Relaxed structures from a DFT study of these cases:
- an O vacancy with added 2 H near the interface of amorphous SiO2 on amorphous InGaZnO4 (model 2)
- an O vacancy near the interface of amorphous SiO2 on amorphous InGaZnO4 (model 2)

They can include metastable forms and reference structures, such as a clean host or a free molecule. Learned potentials proposed many of the starting structures, and made any amorphous part.

A periodic cell (Ga20H2In20O149Si35Zn20, charge +1, net moment 1 μB), relaxed in HSE06:
246
Lattice="11 0 0 0 11 0 0 0 26.7144" pbc="T T T"
O 1.398 6.82 0.013
O 6.867 1.259 0.11
O 3.546 9.083 0.069
In 10.883 9.075 0.097
Zn 8.892 1.007 0.222
Zn 10.594 3.321 0.505
O 7.145 3.788 0.546
O 6.715 6.801 0.683
Zn 5.612 10.976 0.69
O 6.64 9.373 0.853
H 10.156 7.667 1.004
O 9.549 10.401 1.109
Ga 2.438 10.548 1.114
Zn 2.755 7.642 1.208
Zn 0.145 6.12 1.487
O 9.367 2.334 1.68
Zn 2.234 2.626 1.685
O 3.985 6.305 1.736
O 4.119 0.036 1.783
O 0.822 4.106 1.837
O 1.442 9.125 1.771
O 9.166 5.522 1.887
O 1.51 0.893 2.098
In 8.091 9.575 2.432
Zn 10.466 0.836 2.519
In 7.916 3.465 2.647
In 5.771 6.721 2.566
O 3.322 3.404 3.014
O 1.351 6.766 2.951
In 2.915 5.402 3.309
O 7.53 7.751 3.341
O 6.563 2.169 3.5
Ga 4.535 10.292 3.464
O 8.854 0.079 3.595
O 6.867 5.189 3.574
Ga 8.646 6.103 3.623
Ga 1.559 8.53 3.624
O 3.49 8.79 3.702
O 6.371 10.284 3.72
In 0.233 3.72 3.829
Zn 4.713 2.494 3.978
Zn 1.885 0.833 4.245
O 0.175 1.74 4.25
O 9.28 4.263 4.277
O 4.527 6.36 4.42
O 3.85 0.672 4.476
Ga 7.294 0.849 4.57
O 0.888 10.016 4.571
O 9.874 7.061 4.695
H 9.45 7.899 5.027
O 1.599 4.761 5.149
Zn 10.053 0.1 5.196
Zn 6.91 8.699 5.166
Ga 5.835 5.219 5.287
O 1.8 7.807 5.516
Ga 3.742 7.819 5.46
O 4.615 3.76 5.561
O 8.676 1.442 5.752
O 8.671 9.247 5.807
O 5.086 9.106 5.923
O 6.662 6.804 6.136
Ga 2.837 3.706 6.174
O 6.226 1.015 6.267
O 2.439 1.887 6.308
O 7.132 4.302 6.342
In 0.327 6.376 6.252
In 9.142 3.378 6.399
Ga 1.137 9.531 6.443
In 4.313 0.179 6.52
O 0.074 0.041 6.891
O 3.957 6.803 7.038
O 9.601 5.38 7.101
O 2.756 9.91 7.224
Zn 6.202 2.837 7.266
Ga 7.795 5.881 7.304
Zn 7.946 0.653 7.442
Ga 0.942 1.559 7.407
O 10.957 3.103 7.443
Zn 5.573 7.807 7.505
O 10.964 8.376 7.476
Ga 9.12 8.879 7.531
O 2.878 4.202 7.925
O 8.086 2.484 8.159
O 1.11 6.137 8.281
O 8.263 7.468 8.338
Ga 3.014 6.044 8.395
O 4.433 0.688 8.589
O 8.462 10.233 8.604
Zn 0.145 4.494 8.813
Zn 3.356 2.563 8.882
O 5.436 3.136 9.004
O 7.212 5.333 9.035
O 5.454 8.847 9.033
O 1.683 1.486 9.091
In 3.559 9.782 9.17
Ga 0.687 7.889 9.273
O 2.599 7.83 9.582
O 4.235 5.865 9.807
Ga 8.736 6.244 9.808
Ga 8.633 2.792 9.862
Ga 5.693 4.723 9.913
Zn 9.803 10.599 9.993
O 0.494 9.638 10.063
O 9.957 1.546 10.168
O 9.506 4.46 10.188
O 10.329 7.151 10.254
In 5.306 1.415 10.415
In 6.912 8.916 10.442
Ga 0.695 1.996 10.525
O 1.042 3.834 10.806
O 3.722 2.697 10.85
O 7.372 2.197 11.108
O 3.474 10.607 11.063
Ga 3.707 7.135 11.154
O 7.879 7.129 11.198
O 6.076 10.701 11.319
O 8.672 9.753 11.46
Ga 2.738 3.945 11.659
O 5.947 4.785 11.742
In 1.567 10.146 11.755
Zn 10.577 4.704 11.948
O 5.332 7.932 11.863
O 0.92 1.136 12.11
O 3.011 5.709 12.224
In 9.656 7.985 12.242
O 2.729 8.296 12.318
In 7.639 0.441 12.423
Zn 6.908 3.416 12.693
O 10.783 6.349 12.841
In 6.706 6.426 12.803
In 4.369 9.702 12.772
Zn 1.462 7.089 13.198
O 0.305 9.095 13.297
O 2.566 3.468 13.424
O 6.21 1.837 13.491
O 10.328 3.465 13.599
O 8.069 4.742 13.58
O 8.168 7.611 13.829
O 2.43 10.525 13.802
O 8.975 0.649 13.858
In 0.952 2.13 13.895
O 5.58 10.486 14.197
In 3.461 5.107 14.263
O 5.272 6.248 14.409
Si 1.137 9.877 14.491
Si 9.174 4.081 14.591
Si 5.617 0.998 14.754
O 0.168 0.081 15.015
O 2.181 6.528 15.075
O 4.166 1.574 15.2
Si 9.531 10.951 15.165
O 8.321 2.99 15.43
Si 8.179 8.093 15.373
O 9.024 9.451 15.386
O 4.037 8.251 15.644
O 1.65 2.486 15.726
Si 5.305 7.25 15.72
O 9.876 4.977 15.762
O 6.613 8.151 15.808
O 1.451 8.93 15.751
O 6.59 1.141 16.051
Si 3.175 2.428 16.121
O 3.88 4.001 16.143
Si 2.53 7.781 16.059
O 9.175 0.752 16.509
Si 7.983 1.83 16.494
O 8.847 7.177 16.499
O 5.098 6.224 16.955
Si 9.415 5.799 17.081
Si 4.664 4.743 17.415
O 3.185 1.939 17.645
O 2.538 7.496 17.631
O 5.94 3.892 17.817
O 8.275 5.028 17.927
O 7.968 2.392 18.002
O 10.584 6.149 18.14
O 0.771 0.74 18.375
Si 7.405 3.805 18.5
O 3.658 4.8 18.648
Si 2.035 1.735 18.751
O 1.401 3.135 19.245
Si 2.586 7.876 19.199
O 9.909 9.716 19.215
Si 10.871 0.011 19.521
O 2.995 9.411 19.458
Si 10.873 6.499 19.699
O 1.151 7.471 19.793
O 2.914 1.044 19.924
O 3.664 7.002 20.006
O 7.343 3.819 20.105
Si 3.791 5.41 20.147
O 9.904 1.079 20.286
O 9.71 7.377 20.42
O 0.115 5.091 20.48
Si 2.566 10.581 20.496
Si 1.251 3.943 20.635
Si 9.314 8.938 20.551
O 0.969 10.502 20.612
O 5.228 5.174 20.768
O 7.72 8.973 20.898
O 2.635 4.701 21.014
Si 6.497 4.403 21.348
Si 9.361 0.538 21.718
O 7.743 0.457 21.826
O 0.972 2.831 21.777
O 9.811 9.937 21.788
O 3.211 10.485 21.945
Si 7.245 9.923 22.148
O 7.377 5.465 22.158
O 5.655 9.744 22.223
O 5.936 3.195 22.261
O 9.975 1.485 22.868
Si 4.447 10.513 22.947
Si 0.405 2.194 23.133
O 5.014 0.967 23.354
O 9.613 4.942 23.371
Si 8.263 5.848 23.44
O 8.859 7.358 23.379
Si 5.359 2.515 23.579
O 7.817 9.656 23.658
O 1.289 1.107 23.975
O 3.948 3.153 24.122
O 0.405 3.375 24.229
O 0.946 5.895 24.332
O 3.913 9.802 24.286
Si 8.859 8.636 24.368
Si 10.752 4.813 24.475
O 6.458 2.748 24.761
O 7.469 5.585 24.794
O 3.17 7.267 24.845
O 10.266 9.197 24.858
Si 3.996 8.582 25.32
Si 2.106 6.192 25.419
O 5.568 8.191 25.399
Si 1.101 1.149 25.591
Si 3.436 3.314 25.637
O 2.842 4.789 25.838
O 8.169 8.15 25.796
O 10.16 4.827 26.012
O 10.661 1.654 26.135
O 2.281 2.238 26.177
O 1.425 10.706 26.25
Si 6.299 2.733 26.371
Si 6.721 8.143 26.495
O 4.686 2.938 26.638
In 8.218 5.519 26.663

A periodic cell (Ga20H2In20O149Si35Zn20, charge +1, net moment 1 μB), relaxed in HSE06:
246
Lattice="11 0 0 0 11 0 0 0 26.7144" pbc="T T T"
In 8.191 5.582 0.031
O 6.801 1.332 0.123
O 1.375 6.72 0.117
O 3.378 9.008 0.094
Zn 8.786 1.044 0.231
Zn 10.529 3.268 0.5
O 7.11 3.855 0.591
Zn 5.516 0.078 0.674
O 6.828 6.952 0.839
O 6.532 9.466 0.874
O 9.423 10.4 1.001
Ga 2.342 10.335 1.16
Zn 2.761 7.518 1.401
Zn 0.266 5.857 1.47
Zn 2.228 2.441 1.666
O 9.277 2.36 1.704
O 4.089 6.161 1.723
O 4.027 0.026 1.767
O 0.818 3.895 1.83
O 9.32 5.769 1.849
O 1.397 0.743 2.062
H 10.284 8.662 2.212
O 1.635 8.959 2.175
In 8.039 9.647 2.424
Zn 10.409 0.869 2.518
In 7.902 3.544 2.729
In 5.729 6.93 2.705
H 9.982 8.322 2.817
O 1.427 6.467 2.936
O 3.258 3.205 3.057
In 3.06 5.229 3.276
Ga 4.623 10.228 3.387
O 6.553 2.228 3.538
O 7.64 7.851 3.47
O 4.281 8.456 3.469
O 8.915 0.096 3.588
O 7.001 5.304 3.584
Ga 8.859 6.246 3.643
O 6.437 10.403 3.719
Ga 1.002 8.149 3.783
In 0.327 3.68 3.871
Zn 4.678 2.361 4.04
Zn 1.826 0.566 4.082
O 9.386 4.316 4.228
O 0.26 1.702 4.275
O 3.769 0.485 4.452
O 4.55 6.154 4.477
O 10.33 7.115 4.511
Ga 7.329 0.896 4.572
O 0.737 9.895 4.66
Zn 10.067 0.129 5.231
O 1.665 4.676 5.189
Zn 6.959 8.767 5.22
Ga 5.941 5.152 5.264
Ga 3.855 7.747 5.356
O 1.941 7.777 5.424
O 4.681 3.674 5.573
O 8.701 1.522 5.708
O 5.088 9.105 5.955
O 6.698 6.809 6.133
O 8.429 9.696 6.113
O 6.219 1.015 6.247
Ga 2.921 3.687 6.225
In 0.362 6.365 6.23
O 7.184 4.276 6.365
In 4.298 0.17 6.526
O 2.589 1.867 6.456
In 9.189 3.372 6.458
Ga 1.136 9.572 6.491
O 0.081 0.088 6.953
O 9.615 5.395 6.99
O 3.98 6.806 7.02
Zn 6.257 2.78 7.269
Ga 7.829 5.895 7.292
O 2.743 9.923 7.279
Zn 7.961 0.504 7.369
Ga 1.013 1.568 7.445
O 0.029 3.125 7.463
Zn 5.576 7.807 7.498
O 10.978 8.394 7.467
Ga 9.144 8.918 7.598
O 2.904 4.224 7.968
O 8.133 2.374 8.161
O 1.129 6.151 8.242
O 8.336 7.449 8.327
Ga 3.052 6.079 8.393
O 4.502 0.655 8.611
O 8.44 10.178 8.8
Zn 3.409 2.553 8.888
Zn 0.291 4.468 8.87
O 5.477 3.136 8.995
O 7.265 5.321 9.021
O 1.734 1.494 9.136
O 5.491 8.798 9.062
In 3.617 9.764 9.193
Ga 0.714 7.889 9.281
O 2.622 7.81 9.58
O 4.271 5.869 9.81
Ga 8.775 6.229 9.819
Ga 8.666 2.76 9.858
Ga 5.731 4.731 9.895
O 0.526 9.627 10.09
Zn 9.85 10.616 10.094
O 10.01 1.552 10.204
O 9.547 4.44 10.176
O 10.373 7.13 10.263
In 7.057 8.995 10.348
In 5.371 1.419 10.414
Ga 0.745 1.99 10.563
O 1.09 3.838 10.816
O 3.78 2.692 10.866
O 7.405 2.188 11.122
O 3.505 10.585 11.084
Ga 3.745 7.116 11.176
O 7.909 7.16 11.179
O 6.124 10.69 11.306
O 8.734 9.766 11.561
Ga 2.793 3.931 11.681
O 5.996 4.797 11.72
In 1.603 10.124 11.785
O 5.343 7.92 11.895
Zn 10.596 4.696 11.954
O 0.959 1.122 12.142
O 3.054 5.692 12.247
In 9.675 7.971 12.272
O 2.743 8.275 12.323
In 7.627 0.425 12.487
Zn 6.934 3.425 12.686
In 6.709 6.452 12.786
In 4.413 9.677 12.773
O 10.808 6.336 12.856
Zn 1.477 7.095 13.232
O 0.333 9.07 13.331
O 2.579 3.46 13.445
O 6.197 1.87 13.507
O 10.345 3.47 13.613
O 8.089 4.749 13.572
O 8.175 7.601 13.843
O 2.455 10.498 13.831
O 8.985 0.698 13.892
In 0.96 2.129 13.918
O 5.628 10.508 14.18
In 3.46 5.105 14.297
O 5.277 6.239 14.424
Si 1.153 9.868 14.52
Si 9.181 4.09 14.594
Si 5.624 1.014 14.768
O 0.173 0.073 15.028
O 2.189 6.528 15.129
O 4.166 1.545 15.246
Si 9.535 10.969 15.186
O 8.326 3.007 15.444
Si 8.175 8.101 15.381
O 8.994 9.476 15.382
O 1.652 2.475 15.75
Si 5.304 7.237 15.736
O 4.041 8.248 15.68
O 9.867 4.994 15.768
O 6.611 8.141 15.82
O 1.455 8.933 15.793
O 6.602 1.155 16.061
Si 2.535 7.788 16.113
Si 3.173 2.41 16.158
O 3.881 3.98 16.17
O 9.185 0.771 16.534
Si 7.991 1.85 16.511
O 8.859 7.203 16.513
O 5.085 6.213 16.973
Si 9.397 5.808 17.086
Si 4.638 4.741 17.447
O 3.158 1.932 17.688
O 2.541 7.549 17.696
O 5.904 3.896 17.888
O 8.239 5.05 17.925
O 7.959 2.419 18.017
O 10.569 6.137 18.147
O 0.732 0.726 18.367
Si 7.388 3.826 18.531
O 3.595 4.812 18.65
Si 1.983 1.727 18.771
O 1.325 3.125 19.248
O 9.841 9.717 19.152
Si 2.54 7.881 19.279
Si 10.796 0.009 19.491
O 2.944 9.402 19.617
Si 10.808 6.503 19.709
O 1.087 7.47 19.83
O 2.827 1.041 19.972
O 7.34 3.85 20.14
O 3.601 6.974 20.075
O 9.817 1.079 20.236
Si 3.719 5.378 20.168
O 9.605 7.384 20.369
O 0.036 5.093 20.497
Si 9.183 8.944 20.459
Si 1.162 3.93 20.64
O 0.852 10.506 20.624
Si 2.452 10.602 20.591
O 7.567 9.013 20.713
O 5.151 5.097 20.779
O 2.555 4.669 21.021
Si 6.432 4.361 21.377
O 7.617 0.489 21.697
Si 9.24 0.534 21.655
O 9.637 9.922 21.721
O 0.865 2.818 21.778
O 5.42 9.881 21.934
Si 7.022 9.974 21.928
O 2.995 10.593 22.094
O 5.888 3.115 22.257
O 7.23 5.432 22.254
O 9.864 1.452 22.827
Si 4.343 10.526 22.95
Si 0.284 2.173 23.126
O 8.679 7.415 23.329
O 9.503 5.013 23.416
O 4.993 0.922 23.46
Si 8.14 5.894 23.493
O 7.425 9.628 23.47
Si 5.325 2.488 23.609
O 1.191 1.115 23.981
O 3.903 3.12 24.129
O 0.251 3.361 24.214
Si 8.575 8.766 24.204
O 3.955 9.707 24.281
O 0.839 5.888 24.395
Si 10.643 4.808 24.503
O 9.925 9.545 24.527
O 6.415 2.818 24.782
O 3.046 7.246 24.847
O 7.409 5.684 24.891
Si 3.9 8.522 25.365
Si 2.021 6.163 25.467
O 5.44 8.065 25.545
Si 1.059 1.14 25.6
Si 3.392 3.301 25.641
O 8.037 8.341 25.72
O 2.772 4.756 25.82
O 10.075 4.784 26.046
O 10.618 1.622 26.16
O 2.252 2.205 26.186
O 1.384 10.684 26.234
Si 6.259 2.817 26.397
In 10.684 9.232 26.393
Si 6.662 8.209 26.552
O 4.64 2.975 26.659
